Relaxed point defects in Ba2IrNbO6 (Fm-3m)

Each is one defect in a periodic cell, named by the atoms that it adds and removes. Nearby atoms may have rearranged, and its site needn't be the most stable one. Unless it was free, the lattice is the bulk crystal's, which may come from another functional.

K in place of one Ba atom (Ba25Ir13KNb13O78, charge -1), relaxed in r2SCAN:
130
Lattice="12.1699 -4.0566 0 0 -12.1699 -4.0566 -4.0566 0 -12.1699" pbc="T T T"
Ir -4.055 -12.166 -16.223
Ba 6.111 -14.198 -14.198
O 0.011 -12.184 -14.219
O 4.056 -12.169 -14.175
O 8.097 -12.154 -14.217
K -2.028 -10.14 -14.198
Ba 2 -10.141 -14.199
Ba 6.088 -10.146 -14.209
O 0.015 -8.098 -14.18
O 4.055 -14.174 -12.171
O 8.097 -14.219 -12.154
O -2.051 -12.187 -12.153
Ir -0.005 -12.167 -12.173
O 2.05 -12.169 -12.172
Nb 4.055 -12.17 -12.174
O 6.06 -12.17 -12.171
Ir 8.115 -12.173 -12.172
O 4.055 -10.166 -12.172
O 0.013 -10.122 -12.156
O 8.113 -10.118 -12.17
O -2.009 -8.097 -12.155
Nb -0.025 -8.138 -12.196
O 2.002 -8.115 -12.172
Ir 4.056 -8.114 -12.172
O 6.111 -8.113 -12.17
Nb 8.116 -8.113 -12.17
O -0.002 -6.113 -12.172
O 4.057 -6.061 -12.17
O 8.112 -6.109 -12.17
O -2.054 -4.057 -12.17
Ir -0.004 -4.056 -12.17
O 2.05 -4.055 -12.17
Nb 4.055 -4.055 -12.168
O 6.059 -4.057 -12.169
O -0.002 -2 -12.17
O 4.054 -12.17 -10.17
Ba -2.03 -10.142 -10.169
O -0.003 -8.114 -10.17
O 8.112 -8.113 -10.166
Ba 2.014 -6.098 -10.155
O 4.054 -4.058 -10.166
Ba 2.023 -2.023 -10.153
Ba 6.087 -14.209 -10.147
O 0 -12.17 -10.118
O 8.112 -12.171 -10.118
Ba 2.021 -10.131 -10.146
Ba 6.084 -10.142 -10.143
O 4.056 -8.114 -10.119
Ba -2.02 -6.089 -10.147
Ba 6.088 -6.08 -10.131
O -0.002 -4.055 -10.118
O 8.097 -4.072 -10.121
Ba -2.03 -2.001 -10.142
O 8.11 -14.174 -8.114
Nb -0.002 -12.166 -8.113
O 2.002 -12.169 -8.114
Ir 4.054 -12.168 -8.115
O 6.107 -12.169 -8.116
Nb 8.113 -12.173 -8.114
O 10.116 -12.172 -8.115
O -0.001 -10.165 -8.114
O 8.114 -10.17 -8.114
O 4.055 -10.117 -8.113
Ir -0.002 -8.115 -8.114
O 2.051 -8.113 -8.112
Nb 4.054 -8.114 -8.113
O 6.06 -8.116 -8.113
Ir 8.114 -8.116 -8.113
O -0.003 -6.062 -8.114
O 4.053 -6.11 -8.114
O 8.111 -6.06 -8.113
O -2.006 -4.055 -8.113
Nb -0.004 -4.056 -8.116
O 1.998 -4.057 -8.115
Ir 4.052 -4.057 -8.116
O 6.108 -4.055 -8.114
Nb 8.135 -4.033 -8.137
O -0.002 -2.052 -8.113
Ba 6.071 -14.185 -6.073
Ba 10.145 -14.187 -6.081
O -0.003 -12.169 -6.108
O 4.055 -12.168 -6.06
O 8.111 -12.17 -6.108
Ba 6.079 -10.152 -6.08
Ba 10.153 -10.154 -6.073
Ba 2.027 -10.142 -6.058
O 0 -8.113 -6.057
O 4.056 -8.111 -6.11
O 8.113 -8.116 -6.061
Ba 2.016 -6.089 -6.081
Ba 6.096 -6.072 -6.098
Ba 10.129 -6.08 -6.09
O -0.003 -4.055 -6.109
O 4.054 -4.057 -6.062
O 8.111 -4.056 -6.109
Ba 2.027 -2.027 -6.085
O 8.113 -14.222 -4.055
O 2.046 -12.185 -4.073
O 6.055 -12.169 -4.055
Ir 8.112 -12.169 -4.055
O 10.168 -12.169 -4.055
O 4.07 -10.16 -4.073
O -0.016 -10.121 -4.071
O 8.11 -10.117 -4.056
O 2.008 -8.097 -4.073
Ir 4.054 -8.114 -4.056
O 6.108 -8.111 -4.058
Nb 8.111 -8.114 -4.057
O 10.116 -8.114 -4.056
O -0.001 -6.11 -4.055
O 4.057 -6.06 -4.058
O 8.111 -6.109 -4.056
Ir 0 -4.055 -4.056
O 2.051 -4.057 -4.057
Nb 4.054 -4.058 -4.056
O 6.058 -4.057 -4.054
Ir 8.111 -4.055 -4.054
O 10.164 -4.054 -4.057
O 4.054 -2.052 -4.057
O -0.002 -2 -4.057
Nb 4.03 -12.144 -4.033
Nb 0.024 -8.137 -4.031
O 8.11 -8.112 -2.053
O 4.054 -4.058 -2.053
Ba 2.026 -6.112 -2.028
Ba 6.078 -6.089 -2.018
Ba 10.141 -6.085 -2.029
O 0.001 -4.056 -2.004
O 8.113 -4.055 -2
Ba 2.036 -2.024 -2.023
